Relaxed structures: Li4PbSe2I2

A uniaxial stress strained Li4PbSe2I2 along [100]. Positive strain is tensile. Indices refer to the conventional cell of the ordered crystal (P4/mmm). The atoms and the rest of the lattice relaxed, so that the only stress is the imposed one.

Li4PbSe2I2 (P4/mmm), relaxed in PBE (VASP):
{"group": "P4/mmm", "cell": {"a": 4.709, "c": 11.486}, "sites": [["I", "1a", 0, 0, 0], ["I", "1b", 0, 0, 0.5], ["Li", "4i", 0, 0.5, 0.1693], ["Pb", "1d", 0.5, 0.5, 0.5], ["Se", "2h", 0.5, 0.5, 0.2387]]}

Li4PbSe2I2 (P4/mmm), +1.2% uniaxial strain along [100], relaxed in PBE (VASP):
{"group": "Pmmm", "cell": {"a": 4.691, "b": 4.766, "c": 11.446}, "sites": [["I", "1a", 0, 0, 0], ["I", "1c", 0, 0, 0.5], ["Li", "2r", 0, 0.5, 0.1671], ["Li", "2s", 0.5, 0, 0.1718], ["Pb", "1h", 0.5, 0.5, 0.5], ["Se", "2t", 0.5, 0.5, 0.2379]]}

Li4PbSe2I2 (P4/mmm), +2.4% uniaxial strain along [100], relaxed in PBE (VASP):
{"group": "Pmmm", "cell": {"a": 4.673, "b": 4.822, "c": 11.407}, "sites": [["I", "1a", 0, 0, 0], ["I", "1c", 0, 0, 0.5], ["Li", "2r", 0, 0.5, 0.165], ["Li", "2s", 0.5, 0, 0.1742], ["Pb", "1h", 0.5, 0.5, 0.5], ["Se", "2t", 0.5, 0.5, 0.2372]]}

Li4PbSe2I2 (P4/mmm), +3.6% uniaxial strain along [100], relaxed in PBE (VASP):
{"group": "Pmmm", "cell": {"a": 4.656, "b": 4.879, "c": 11.365}, "sites": [["I", "1a", 0, 0, 0], ["I", "1c", 0, 0, 0.5], ["Li", "2r", 0, 0.5, 0.163], ["Li", "2s", 0.5, 0, 0.1763], ["Pb", "1h", 0.5, 0.5, 0.5], ["Se", "2t", 0.5, 0.5, 0.2364]]}

Li4PbSe2I2 (P4/mmm), +3.6% uniaxial strain along [100], other dimensions held, relaxed in PBE (VASP):
{"group": "Pmmm", "cell": {"a": 4.709, "b": 4.879, "c": 11.487}, "sites": [["I", "1a", 0, 0, 0], ["I", "1c", 0, 0, 0.5], ["Li", "2r", 0, 0.5, 0.1664], ["Li", "2s", 0.5, 0, 0.1755], ["Pb", "1h", 0.5, 0.5, 0.5], ["Se", "2t", 0.5, 0.5, 0.2378]]}
